Relaxed structures from a DFT study of these cases:
- a C vacancy near the interface of SiO2 on the polar faces of 4H-SiC
- a C vacancy with 4 N in place of 4 Si beside it near the interface of SiO2 on the polar faces of 4H-SiC

They can include metastable forms and reference structures, such as a clean host or a free molecule. Learned potentials proposed many of the starting structures, and made any amorphous part.

A periodic cell (C90H8N4O63Si116, charge +1, net moment 1 μB), relaxed in r2SCAN:
281
Lattice="11.0972 0 0 -0.4268 11.089 0 -0.8096 0.6209 25.9901" pbc="T T T"
C 4.052 4.63 0.525
C 3.16 7.624 0.647
C 4.929 1.627 0.665
C 6.149 6.862 0.721
C 8.266 9.03 0.723
C 10.843 0.113 0.788
C 7.955 1.041 0.761
C 1.876 2.379 0.787
C 10.005 3.05 0.813
C 7.026 3.889 0.805
C 0.964 5.301 0.757
C 9.178 6.069 0.841
C 0.173 8.288 0.834
C 5.298 9.813 0.807
C 2.308 10.56 0.785
Si 3.62 2.892 1.245
Si 2.748 5.851 1.189
Si 5.73 5.131 1.307
Si 7.026 10.321 1.292
Si 1.45 0.659 1.405
Si 6.589 2.171 1.366
Si 0.597 3.577 1.409
Si 8.731 4.318 1.413
Si 7.844 7.323 1.372
Si 4.869 8.081 1.351
Si 1.886 8.816 1.364
Si 9.973 9.501 1.399
Si 4.026 11.04 1.379
Si 9.628 1.364 1.519
Si -0.232 6.584 1.465
C 3.613 2.891 3.186
C 5.723 5.115 3.215
C 2.746 5.84 3.158
C 4.87 8.068 3.244
C 7.023 10.312 3.222
C 1.461 0.666 3.295
C 6.586 2.147 3.262
C 0.611 3.603 3.297
C 8.728 4.356 3.296
C -0.228 6.567 3.325
C 7.867 7.32 3.265
C 1.894 8.801 3.261
C 9.99 9.522 3.291
C 4.025 11.029 3.267
C 9.594 1.386 3.364
Si 5.304 3.394 3.841
Si 2.335 4.121 3.839
Si 6.156 0.424 3.881
Si 3.179 1.169 3.878
Si 8.291 2.631 3.911
Si 10.439 4.838 3.926
Si 7.43 5.595 3.882
Si 4.445 6.338 3.851
Si 1.491 7.067 3.881
Si 9.574 7.804 3.916
Si 6.582 8.573 3.864
Si 3.595 9.297 3.884
Si 0.611 10.024 3.911
Si 8.713 10.75 3.929
Si 0.203 1.889 3.957
C 5.31 3.399 5.742
C 6.142 0.418 5.796
C 3.186 1.162 5.804
C 0.192 1.887 5.847
C 8.281 2.63 5.806
C 2.344 4.115 5.765
C 10.44 4.836 5.817
C 7.436 5.599 5.788
C 4.454 6.34 5.773
C 1.491 7.063 5.788
C 9.579 7.808 5.803
C 6.578 8.575 5.774
C 3.595 9.292 5.78
C 0.615 10.03 5.818
C 8.703 10.757 5.82
Si 6.556 2.154 6.347
Si 9.557 1.393 6.431
Si 3.632 2.892 6.358
Si 0.647 3.615 6.425
Si 8.718 4.359 6.41
Si 5.729 5.113 6.405
Si 2.764 5.832 6.417
Si -0.224 6.574 6.404
Si 7.857 7.338 6.394
Si 4.876 8.069 6.409
Si 1.898 8.791 6.427
Si 9.997 9.535 6.431
Si 6.992 10.29 6.438
Si 4.018 10.996 6.421
Si 1.484 0.667 6.453
N 3.985 10.876 8.217
C 9.52 1.407 8.31
C 6.374 2.143 8.266
C 3.801 2.799 8.299
C 0.709 3.602 8.31
C 8.719 4.341 8.297
C 5.73 5.108 8.328
C 2.769 5.8 8.323
C -0.221 6.578 8.279
C 7.846 7.358 8.269
C 4.872 8.079 8.313
C 1.903 8.795 8.327
C 9.989 9.557 8.314
C 1.533 0.674 8.368
C 6.938 10.329 8.353
C 5.003 2.112 8.664
Si 10.064 3.103 8.895
Si 6.984 3.847 8.933
Si 9.144 6.132 8.863
Si 6.154 6.848 8.926
Si 0.178 8.312 8.935
Si 8.256 9.086 8.937
Si -0.665 11.285 8.945
Si 7.773 0.973 9.008
Si 2.027 2.398 9.022
Si 4.045 4.587 9.014
Si 1.049 5.344 8.955
Si 3.182 7.546 8.956
Si 5.215 9.83 8.971
Si 2.411 10.517 8.967
C 10.085 3.12 10.744
C 9.133 6.153 10.705
C 7.014 3.656 10.803
C 6.13 6.771 10.803
C 3.175 7.541 10.847
C 0.165 8.328 10.814
C 8.213 9.13 10.82
C -0.603 11.323 10.816
C 7.791 1.125 10.94
C 1.026 5.374 10.853
C 5.104 9.869 10.924
C 2.541 10.511 10.897
C 2.08 2.548 10.953
C 3.919 4.458 10.95
Si 8.752 4.364 11.141
Si 1.603 0.723 11.423
Si 5.742 4.981 11.42
Si -0.28 6.591 11.434
Si 7.838 7.324 11.422
Si 1.897 8.793 11.444
Si 9.995 9.593 11.421
Si 9.613 1.47 11.499
N 6.875 2.251 11.509
Si 0.621 3.66 11.503
Si 2.73 5.838 11.506
Si 4.868 8.041 11.5
Si 6.902 10.392 11.475
N 3.398 3.108 11.59
N 3.943 10.684 11.573
C 8.749 4.378 12.855
C 6.668 2.216 13.065
C 4.001 10.927 13.125
C 1.465 0.689 13.24
C 3.524 2.975 13.176
C 5.815 5.099 13.255
C -0.3 6.56 13.328
C 7.882 7.297 13.306
C 1.861 8.799 13.301
C 10.001 9.59 13.28
C 7.006 10.303 13.335
C 0.548 3.655 13.428
C 2.762 5.883 13.391
C 4.912 8.049 13.423
C 9.597 1.482 13.456
Si 5.322 3.396 13.741
Si 6.14 0.478 13.763
Si 3.178 1.158 13.76
Si 7.626 5.459 13.819
Si 8.352 2.905 13.878
Si 10.185 4.822 13.896
Si 4.542 6.292 13.928
Si 1.401 7.092 13.935
Si 9.581 7.844 13.863
Si 0.618 10.063 13.879
Si 8.716 10.815 13.94
Si 0.246 1.9 14.004
Si 2.229 4.212 14.029
Si 6.646 8.552 13.986
Si 3.545 9.212 14.015
C 8.69 4.432 15.176
O 5.962 0.644 15.38
O 3.06 1.051 15.415
O 5.395 3.49 15.399
H 1.233 7.175 15.381
O 4.814 6.088 15.537
O 9.537 7.986 15.487
O 0.727 10.25 15.513
O 0.528 1.692 15.649
O 6.994 8.601 15.611
O 3.334 8.942 15.638
O 8.721 10.566 15.566
O 1.985 4.449 15.651
Si 8.495 9.056 16.141
Si 1.66 0.58 16.157
H 8.654 4.465 16.26
Si 5.181 4.759 16.409
Si 6.173 0.802 16.989
H 10.426 1.712 17.088
Si 2.428 5.088 17.086
O 2.504 6.7 17.058
Si 3.082 8.219 17.093
O 7.436 1.785 17.232
O 3.894 4.45 17.338
O 6.317 5.086 17.505
O 6.012 10.413 17.63
O 4.867 1.492 17.677
O 8.825 9.016 17.694
O 4.536 8.176 17.774
O 1.379 11.509 17.756
O 9.992 1.469 17.916
O 2.049 9.047 18.025
Si 8.59 2.129 18.328
O 1.535 4.58 18.332
O 8.751 3.751 18.461
Si 5.615 9.101 18.52
O 8.984 6.485 18.627
Si 8.439 7.997 18.887
O 6.824 8.1 18.91
Si 1.519 10.314 18.889
Si 4.553 2.213 19.106
Si 5.901 5.003 19.118
O 2.99 2.586 19.282
O 5.483 3.476 19.401
Si 8.72 5.074 19.407
H 4.859 5.954 19.489
O 0.094 10.077 19.612
O 8.131 1.444 19.727
Si 1.888 3.694 19.66
O 4.993 9.62 19.903
O 7.228 5.25 20.011
O 2.573 10.606 20.104
O 4.987 1.164 20.243
O 0.519 2.996 20.178
O 9.094 8.574 20.233
O 9.786 4.867 20.598
Si 4.116 10.756 20.616
Si -0.981 9.707 20.771
O 2.428 4.637 20.894
Si 8.651 1.161 21.231
Si -0.538 3.602 21.263
O 9.243 10.982 21.259
O 9.5 2.471 21.694
O 1.054 6.697 21.768
O -0.213 9.036 22.038
O 7.346 0.924 22.188
Si 1.634 5.236 22.183
O 4.539 10.651 22.18
O 0.375 4.22 22.479
Si 0.196 7.655 22.752
Si 5.621 11.51 23.046
O 9.969 6.819 23.227
O 2.508 5.476 23.53
O 5.199 1.54 23.824
O 1.14 7.94 24.049
O 8.829 4.476 24.134
O 9.755 2.039 24.337
O 4.138 3.698 24.256
O 5.064 5.995 24.332
O 3.932 8.193 24.292
O 6.675 8.242 24.309
O 6.159 10.649 24.297
O 2.608 1.6 24.398
O 2.393 10.132 24.367
O 8.706 10.377 24.36
O -0.007 11.242 24.359
Si 9.594 5.895 24.493
Si 3.67 5.168 24.619
Si 4.079 2.195 24.758
Si 5.312 7.516 24.839
Si 2.435 8.571 24.779
Si 7.308 9.674 24.849
Si 1.492 11.329 24.927
Si 9.624 11.633 24.905
Si 8.791 3.13 25.067
O -0.094 5.67 25.316
O 7.436 2.146 25.354
O 8.557 6.78 25.386
H 0.979 3.009 25.682
H 6.249 4.496 25.699
H -0.659 8.857 25.728
H 4.46 10.447 25.703

A periodic cell (C90H8N4O63Si116, charge -1, net moment 1 μB), relaxed in r2SCAN:
281
Lattice="11.0972 0 0 -0.4268 11.089 0 -0.8096 0.6209 25.9901" pbc="T T T"
C 4.05 4.622 0.528
C 3.157 7.617 0.647
C 4.928 1.619 0.662
C 6.147 6.853 0.722
C 8.262 9.022 0.722
C 10.839 0.105 0.786
C 7.952 1.034 0.762
C 1.874 2.372 0.786
C 10.004 3.044 0.811
C 7.024 3.881 0.804
C 0.962 5.293 0.759
C 9.174 6.061 0.842
C 0.168 8.279 0.833
C 5.297 9.803 0.802
C 2.304 10.551 0.781
Si 2.744 5.843 1.203
Si 3.616 2.883 1.26
Si 5.729 5.121 1.323
Si 7.022 10.313 1.303
Si 1.447 0.652 1.412
Si 6.588 2.164 1.378
Si 0.595 3.569 1.419
Si 8.728 4.311 1.423
Si 7.842 7.314 1.382
Si 4.867 8.074 1.361
Si 1.881 8.808 1.373
Si 9.97 9.493 1.409
Si 4.025 11.029 1.383
Si 9.623 1.358 1.527
Si -0.236 6.575 1.474
C 3.61 2.882 3.184
C 5.72 5.105 3.217
C 2.743 5.832 3.154
C 4.868 8.058 3.242
C 7.021 10.304 3.221
C 1.456 0.657 3.29
C 6.583 2.137 3.261
C 0.607 3.596 3.295
C 8.725 4.348 3.293
C -0.232 6.559 3.325
C 7.864 7.312 3.265
C 1.89 8.792 3.259
C 9.986 9.515 3.291
C 4.022 11.017 3.256
C 9.592 1.38 3.362
Si 6.149 0.415 3.893
Si 3.178 1.156 3.887
Si 8.286 2.625 3.929
Si 5.301 3.382 3.863
Si 2.332 4.114 3.854
Si 10.434 4.83 3.941
Si 7.428 5.585 3.896
Si 4.441 6.328 3.865
Si 1.489 7.058 3.894
Si 9.571 7.796 3.926
Si 6.579 8.565 3.875
Si 3.593 9.289 3.893
Si 0.608 10.017 3.92
Si 8.709 10.745 3.939
Si 0.2 1.883 3.967
C 5.305 3.385 5.744
C 6.133 0.403 5.784
C 3.185 1.142 5.785
C 0.192 1.882 5.847
C 8.278 2.625 5.805
C 2.339 4.11 5.755
C 10.433 4.832 5.82
C 7.435 5.591 5.787
C 4.45 6.331 5.77
C 1.49 7.054 5.79
C 9.576 7.803 5.804
C 6.576 8.567 5.775
C 3.591 9.281 5.774
C 0.611 10.024 5.817
C 8.699 10.754 5.821
Si 9.552 1.397 6.44
Si 6.548 2.136 6.395
Si 3.62 2.873 6.392
Si 0.65 3.615 6.434
Si 8.707 4.351 6.446
Si 5.726 5.102 6.421
Si 2.768 5.818 6.447
Si -0.224 6.567 6.414
Si 7.853 7.328 6.404
Si 4.871 8.059 6.417
Si 1.897 8.784 6.435
Si 9.993 9.533 6.436
Si 6.983 10.289 6.447
Si 4.016 10.99 6.437
Si 1.49 0.664 6.46
C 6.418 2.154 8.24
C 3.74 2.832 8.245
N 3.971 10.825 8.201
C 9.523 1.411 8.313
C 0.703 3.607 8.31
C 8.713 4.358 8.321
C 5.74 5.143 8.305
C 2.787 5.806 8.341
C -0.219 6.584 8.283
C 7.854 7.362 8.274
C 4.876 8.078 8.316
C 1.896 8.797 8.33
C 9.987 9.56 8.315
C 1.531 0.674 8.369
C 6.938 10.326 8.356
C 5.085 2.527 8.922
Si 10.054 3.124 8.886
Si 1.073 5.349 8.943
Si 9.146 6.12 8.858
Si 6.154 6.842 8.912
Si 3.18 7.535 8.944
Si 0.18 8.312 8.926
Si 8.251 9.091 8.93
Si -0.662 11.295 8.935
Si 7.739 1.009 8.978
Si 2.062 2.418 8.986
Si 6.876 3.788 8.952
Si 4.117 4.469 9.021
Si 5.206 9.834 8.953
Si 2.418 10.52 8.95
C 10.091 3.123 10.743
C 9.138 6.16 10.707
C 7.034 3.665 10.829
C 6.134 6.773 10.802
C 3.177 7.546 10.847
C 0.168 8.332 10.812
C 8.216 9.136 10.818
C -0.597 11.326 10.812
C 7.79 1.13 10.935
C 2.087 2.549 10.947
C 1.029 5.377 10.851
C 5.107 9.869 10.92
C 2.542 10.513 10.893
C 3.92 4.46 10.97
Si 8.754 4.366 11.132
Si 1.612 0.733 11.406
Si 5.744 4.973 11.413
Si -0.275 6.592 11.421
Si 7.84 7.327 11.408
Si 1.903 8.797 11.43
Si 9.998 9.598 11.408
Si 9.612 1.474 11.477
N 6.909 2.269 11.533
Si 0.63 3.659 11.483
Si 2.737 5.836 11.492
Si 4.872 8.04 11.482
Si 6.903 10.403 11.455
N 3.382 3.135 11.615
N 3.943 10.677 11.573
C 8.764 4.387 12.855
C 6.678 2.222 13.07
C 4.005 10.932 13.119
C 1.47 0.693 13.236
C 3.527 2.98 13.182
C 5.822 5.105 13.263
C -0.292 6.567 13.326
C 7.887 7.304 13.303
C 1.867 8.805 13.296
C 10.005 9.596 13.275
C 7.01 10.308 13.329
C 9.601 1.487 13.449
C 0.557 3.659 13.426
C 2.764 5.889 13.394
C 4.915 8.053 13.421
Si 6.146 0.484 13.75
Si 5.328 3.402 13.736
Si 3.182 1.164 13.751
Si 7.636 5.465 13.813
Si 8.364 2.914 13.874
Si 10.197 4.83 13.891
Si 4.544 6.295 13.92
Si 1.407 7.099 13.925
Si 9.587 7.849 13.851
Si 0.623 10.067 13.865
Si 8.72 10.823 13.924
Si 0.249 1.906 13.988
Si 2.235 4.216 14.021
Si 6.648 8.557 13.972
Si 3.55 9.217 14
C 8.709 4.447 15.178
O 5.962 0.641 15.377
O 3.064 1.053 15.415
O 5.396 3.49 15.406
H 1.237 7.192 15.373
O 4.802 6.095 15.542
O 9.542 7.992 15.482
O 0.729 10.248 15.509
O 0.523 1.691 15.646
O 6.993 8.608 15.608
O 3.339 8.95 15.636
O 8.722 10.575 15.561
O 1.987 4.454 15.656
Si 1.66 0.581 16.139
Si 8.497 9.062 16.121
H 8.671 4.487 16.262
Si 5.18 4.765 16.398
Si 6.169 0.808 16.974
H 10.414 1.688 17.05
Si 2.433 5.092 17.079
O 2.505 6.705 17.076
Si 3.083 8.223 17.078
O 7.43 1.791 17.236
O 3.9 4.458 17.347
O 6.315 5.092 17.505
O 6.008 10.427 17.637
O 4.866 1.5 17.672
O 8.822 9.021 17.682
O 1.378 11.512 17.747
O 4.534 8.181 17.776
O 9.996 1.481 17.899
O 2.054 9.049 18.026
Si 8.593 2.129 18.317
O 1.542 4.588 18.335
O 8.75 3.751 18.472
Si 5.614 9.108 18.513
O 8.981 6.488 18.628
Si 8.438 8.005 18.872
O 6.824 8.108 18.91
Si 1.522 10.321 18.875
Si 4.554 2.219 19.099
Si 5.896 5.009 19.109
O 2.99 2.587 19.288
O 5.479 3.483 19.406
Si 8.714 5.078 19.407
H 4.858 5.96 19.492
O 0.101 10.081 19.613
O 8.145 1.437 19.719
Si 1.89 3.7 19.658
O 4.993 9.621 19.903
O 7.222 5.255 20.008
O 2.575 10.616 20.095
O 4.993 1.168 20.234
O 0.518 3.005 20.173
O 9.095 8.58 20.22
O 9.779 4.872 20.601
Si 4.118 10.762 20.61
Si -0.977 9.705 20.767
O 2.43 4.636 20.898
Si 8.654 1.159 21.228
Si -0.539 3.607 21.261
O 9.248 10.981 21.258
O 9.501 2.472 21.685
O 1.049 6.69 21.767
O -0.216 9.024 22.032
O 7.345 0.926 22.177
Si 1.636 5.234 22.189
O 4.539 10.659 22.173
O 0.375 4.216 22.476
Si 0.192 7.646 22.757
Si 5.621 11.514 23.047
O 9.965 6.809 23.225
O 2.507 5.475 23.533
O 5.198 1.546 23.817
O 1.139 7.933 24.044
O 8.835 4.464 24.126
O 4.122 3.691 24.248
O 9.75 2.029 24.331
O 5.057 5.989 24.328
O 3.926 8.184 24.29
O 6.664 8.24 24.305
O 6.162 10.646 24.285
O 2.612 1.584 24.39
O 2.383 10.121 24.36
O 8.702 10.371 24.355
O -0.01 11.239 24.353
Si 9.589 5.886 24.499
Si 3.666 5.161 24.634
Si 4.076 2.191 24.767
Si 5.307 7.508 24.849
Si 2.432 8.564 24.791
Si 7.305 9.668 24.857
Si 1.488 11.32 24.933
Si 9.622 11.625 24.913
Si 8.791 3.121 25.073
O 7.436 2.137 25.348
O -0.096 5.673 25.312
O 8.543 6.766 25.381
H 0.977 3.003 25.681
H 6.247 4.488 25.7
H -0.666 8.849 25.728
H 4.461 10.434 25.699

A periodic cell (C90H8N4O63Si116, charge +2, net moment 2 μB), relaxed in r2SCAN:
281
Lattice="11.0972 0 0 -0.4268 11.089 0 -0.8096 0.6209 25.9901" pbc="T T T"
C 4.053 4.63 0.524
C 3.161 7.624 0.645
C 4.929 1.627 0.663
C 6.151 6.862 0.72
C 8.267 9.029 0.722
C 10.844 0.112 0.787
C 7.956 1.04 0.759
C 1.877 2.379 0.786
C 10.006 3.049 0.812
C 7.027 3.889 0.804
C 0.965 5.3 0.755
C 9.178 6.068 0.841
C 0.174 8.287 0.833
C 5.298 9.813 0.806
C 2.309 10.559 0.783
Si 3.621 2.892 1.239
Si 2.749 5.851 1.183
Si 5.731 5.131 1.302
Si 4.869 8.081 1.346
Si 7.027 10.32 1.285
Si 1.45 0.658 1.399
Si 6.589 2.171 1.36
Si 0.597 3.576 1.404
Si 8.732 4.317 1.409
Si 7.845 7.322 1.368
Si 1.887 8.816 1.359
Si 9.973 9.501 1.395
Si 4.026 11.039 1.373
Si 9.629 1.363 1.515
Si -0.232 6.583 1.462
C 3.613 2.891 3.185
C 5.724 5.115 3.215
C 2.747 5.84 3.158
C 4.871 8.068 3.244
C 7.024 10.311 3.221
C 1.461 0.665 3.294
C 6.587 2.147 3.261
C 0.612 3.603 3.297
C 8.729 4.356 3.296
C -0.227 6.567 3.326
C 7.867 7.32 3.265
C 1.894 8.8 3.261
C 9.991 9.522 3.292
C 4.025 11.028 3.266
C 9.595 1.386 3.364
Si 5.305 3.394 3.833
Si 2.335 4.121 3.832
Si 4.445 6.338 3.845
Si 6.157 0.423 3.874
Si 3.179 1.169 3.87
Si 8.292 2.631 3.905
Si 10.44 4.838 3.921
Si 7.431 5.595 3.877
Si 1.492 7.067 3.876
Si 9.575 7.803 3.911
Si 6.582 8.573 3.858
Si 3.596 9.297 3.879
Si 0.611 10.024 3.906
Si 8.714 10.749 3.924
Si 0.203 1.889 3.952
C 5.311 3.399 5.74
C 6.143 0.418 5.795
C 3.185 1.162 5.803
C 0.192 1.886 5.848
C 8.282 2.631 5.806
C 2.344 4.115 5.765
C 10.441 4.836 5.818
C 7.436 5.598 5.79
C 4.455 6.34 5.775
C 1.492 7.063 5.79
C 9.579 7.808 5.804
C 6.578 8.575 5.775
C 3.595 9.293 5.781
C 0.615 10.03 5.82
C 8.703 10.757 5.821
Si 6.556 2.155 6.336
Si 3.632 2.892 6.345
Si 1.484 0.666 6.446
Si 9.558 1.392 6.424
Si 0.648 3.615 6.418
Si 8.718 4.359 6.405
Si 5.73 5.112 6.398
Si 2.765 5.832 6.41
Si -0.223 6.574 6.399
Si 7.857 7.339 6.389
Si 4.877 8.07 6.402
Si 1.899 8.791 6.421
Si 9.997 9.535 6.425
Si 6.992 10.29 6.431
Si 4.018 10.998 6.41
N 3.985 10.881 8.217
C 9.52 1.406 8.311
C 6.374 2.143 8.265
C 3.802 2.797 8.295
C 0.71 3.601 8.312
C 8.72 4.34 8.301
C 5.731 5.107 8.335
C 2.77 5.798 8.325
C -0.22 6.578 8.281
C 7.846 7.358 8.271
C 4.872 8.079 8.315
C 1.904 8.794 8.33
C 9.988 9.557 8.316
C 1.534 0.674 8.374
C 6.936 10.33 8.356
C 5.004 2.109 8.665
Si 10.066 3.102 8.889
Si 6.987 3.844 8.925
Si 1.049 5.344 8.949
Si 9.145 6.134 8.859
Si 6.155 6.849 8.922
Si 0.178 8.312 8.93
Si 8.255 9.087 8.934
Si -0.668 11.283 8.94
Si 7.772 0.975 8.997
Si 2.03 2.399 9.006
Si 4.043 4.582 8.999
Si 3.183 7.544 8.95
Si 5.213 9.831 8.96
Si 2.414 10.514 8.956
C 10.089 3.115 10.745
C 9.132 6.155 10.705
C 7.013 3.647 10.813
C 6.129 6.776 10.805
C 3.179 7.539 10.849
C 0.165 8.331 10.816
C 8.209 9.133 10.822
C -0.609 11.323 10.816
C 7.777 1.131 10.938
C 1.029 5.37 10.855
C 5.097 9.882 10.923
C 2.551 10.51 10.901
C 2.096 2.544 10.951
C 3.922 4.44 10.952
Si 8.765 4.371 11.143
Si 1.59 0.717 11.43
Si 5.747 4.991 11.429
Si -0.28 6.592 11.437
Si 7.838 7.328 11.424
Si 9.99 9.592 11.424
Si 9.613 1.471 11.504
N 6.912 2.275 11.526
Si 0.615 3.665 11.509
Si 2.724 5.842 11.513
Si 4.866 8.039 11.505
Si 1.89 8.782 11.451
Si 6.901 10.392 11.481
N 3.343 3.159 11.617
N 3.926 10.656 11.585
C 8.749 4.378 12.857
C 6.665 2.219 13.058
C 3.527 2.973 13.149
C 3.996 10.93 13.116
C 1.456 0.687 13.242
C 5.817 5.106 13.259
C -0.3 6.56 13.331
C 7.881 7.298 13.307
C 1.86 8.798 13.305
C 9.999 9.59 13.281
C 7.005 10.303 13.337
C 0.548 3.652 13.429
C 2.764 5.882 13.395
C 4.911 8.054 13.427
C 9.59 1.482 13.459
Si 5.325 3.409 13.744
Si 6.142 0.474 13.769
Si 3.164 1.153 13.762
Si 7.628 5.465 13.825
Si 8.358 2.912 13.888
Si 10.183 4.827 13.903
Si 4.544 6.297 13.94
Si 1.395 7.094 13.945
Si 9.579 7.846 13.87
Si 0.611 10.061 13.887
Si 8.715 10.812 13.948
Si 0.24 1.898 14.015
Si 2.215 4.225 14.045
Si 6.648 8.552 13.995
Si 3.538 9.202 14.028
C 8.688 4.432 15.181
O 5.956 0.653 15.376
O 3.056 1.058 15.411
O 5.378 3.492 15.394
H 1.229 7.176 15.39
O 4.819 6.09 15.541
O 9.538 7.986 15.49
O 0.727 10.254 15.516
O 6.996 8.6 15.614
O 3.329 8.946 15.642
O 8.721 10.564 15.57
O 0.529 1.695 15.651
O 1.982 4.448 15.657
Si 1.659 0.581 16.17
Si 8.496 9.055 16.154
H 8.649 4.461 16.266
Si 5.178 4.76 16.419
Si 6.174 0.803 16.996
H 10.435 1.736 17.11
Si 2.424 5.09 17.102
O 2.502 6.702 17.052
Si 3.081 8.221 17.106
O 7.439 1.785 17.225
O 3.888 4.45 17.337
O 6.319 5.08 17.506
O 6.012 10.41 17.621
O 4.867 1.494 17.675
O 8.83 9.016 17.701
O 4.539 8.175 17.77
O 1.383 11.509 17.761
O 9.988 1.461 17.919
O 2.046 9.05 18.027
Si 8.589 2.129 18.332
O 1.53 4.58 18.339
O 8.755 3.752 18.451
Si 5.618 9.101 18.522
O 8.986 6.484 18.623
Si 8.441 7.994 18.896
O 6.826 8.098 18.905
Si 1.516 10.314 18.901
Si 4.553 2.211 19.111
Si 5.909 5 19.126
O 2.991 2.588 19.277
O 5.485 3.474 19.397
Si 8.729 5.072 19.406
H 4.866 5.954 19.489
O 0.088 10.076 19.612
O 8.123 1.445 19.726
Si 1.887 3.69 19.67
O 4.99 9.621 19.899
O 7.237 5.245 20.011
O 2.571 10.604 20.111
O 4.986 1.16 20.243
O 0.521 2.988 20.183
O 9.092 8.572 20.24
O 9.796 4.864 20.592
Si 4.116 10.754 20.622
Si -0.984 9.708 20.777
O 2.429 4.637 20.896
Si 8.647 1.162 21.233
Si -0.536 3.599 21.268
O 9.239 10.985 21.257
O 9.495 2.474 21.692
O 1.053 6.697 21.767
O -0.211 9.039 22.04
O 7.344 0.923 22.188
Si 1.633 5.238 22.185
O 4.541 10.646 22.182
O 0.376 4.22 22.481
Si 0.196 7.656 22.752
Si 5.622 11.508 23.049
O 9.969 6.82 23.226
O 2.508 5.48 23.531
O 5.198 1.539 23.823
O 1.139 7.939 24.049
O 8.828 4.477 24.133
O 9.755 2.039 24.335
O 4.138 3.698 24.254
O 5.068 5.993 24.333
O 3.934 8.192 24.29
O 6.678 8.24 24.307
O 6.159 10.649 24.301
O 2.606 1.601 24.397
O 2.396 10.133 24.365
O 8.708 10.375 24.358
O -0.007 11.24 24.357
Si 9.594 5.895 24.49
Si 3.671 5.169 24.616
Si 4.078 2.195 24.754
Si 5.315 7.515 24.835
Si 2.436 8.571 24.775
Si 7.31 9.672 24.846
Si 1.493 11.328 24.922
Si 9.625 11.632 24.901
Si 8.791 3.13 25.063
O -0.094 5.668 25.315
O 7.436 2.145 25.353
O 8.56 6.782 25.387
H 0.979 3.009 25.68
H 6.25 4.497 25.698
H -0.659 8.856 25.728
H 4.46 10.445 25.702
